Hg3Al3Sb3SO2 (Cm)

This crystal was built from CdAlSbS (R3m; itself a constructed crystal) by replacing 66.7% of the S by O in an ordered pattern, then replacing Cd by Hg.

The geometry is from r2SCAN (our DFT code, 500 eV cutoff) under symmetry constraints. Values from the hybrid HSE06 (our DFT code) and PBEsol (our DFT code) follow a separate relaxation.

Computing times, on virtual CPUs of a shared Intel Xeon server
Method | k-points | One run
r2SCAN (our DFT code) | 5×6×6 | 3.4 min on 4 CPUs
PBEsol (our DFT code) | 5×6×6 | 2.9 min on 2 CPUs
r2SCAN+D3(BJ) (our DFT code) | 5×6×6 | 2.6 min on 2 CPUs
r2SCAN-L (VASP) | 5×6×6 | not given
HSEsol (our DFT code) | 5×6×6 | 3.7 min on 12 CPUs
HSE06 (our DFT code) | 5×6×6 | 3.4 min on 12 CPUs
One run is the wall time to compute the 12-atom cell from scratch, at fixed geometry with those k-points, plus any analysis of its bands, orbitals and charges, which differs between methods.

An atom moved by 1.2 Å as the cell relaxed, so its bonds may not be those that it was built with. Spin-orbit coupling is left out of the properties listed below, though the crystal holds Hg and Sb. The formation energy's elemental references include the S8 molecule.

data_Hg3Al3Sb3SO2
_symmetry_space_group_name_H-M 'Cm'
_symmetry_Int_Tables_number 8
_cell_length_a 7.586
_cell_length_b 13.007
_cell_length_c 6.819
_cell_angle_alpha 90
_cell_angle_beta 105.5
_cell_angle_gamma 90
loop_
_atom_site_label
_atom_site_fract_x
_atom_site_fract_y
_atom_site_fract_z
Al1 0.5023 0 0.5053
Al2 0.0177 0.1618 0.5599
S1 0.596 0 0.8443
O1 0.0571 0.148 0.8181
Hg1 0.9329 0 0.9949
Hg2 0.0917 0.2558 0.0478
Sb1 0.1373 0 0.3891
Sb2 0.1525 0.3289 0.417

Band gap (eV): r2SCAN gives 0.65, HSE06 gives 1.11, PBEsol gives 0.35
Formation energy (eV/atom): r2SCAN gives −0.553, HSE06 gives −0.536, PBEsol gives −0.437
Volume per atom (Å³): r2SCAN gives 27.02, HSE06 gives 27.18, PBEsol gives 26.60
Harmonic-mean electron mass (m_e): r2SCAN gives 0.255, HSE06 gives 0.256, PBEsol gives 0.214

In r2SCAN the valence edge is mainly Sb p. In VASP, PBEsol gives a band gap of 0.24 eV (while in our DFT code it gives 0.35 eV).

At 0 K, r2SCAN finds no imaginary vibration at the zone centre, though PBEsol finds a vibration that is very soft or unstable.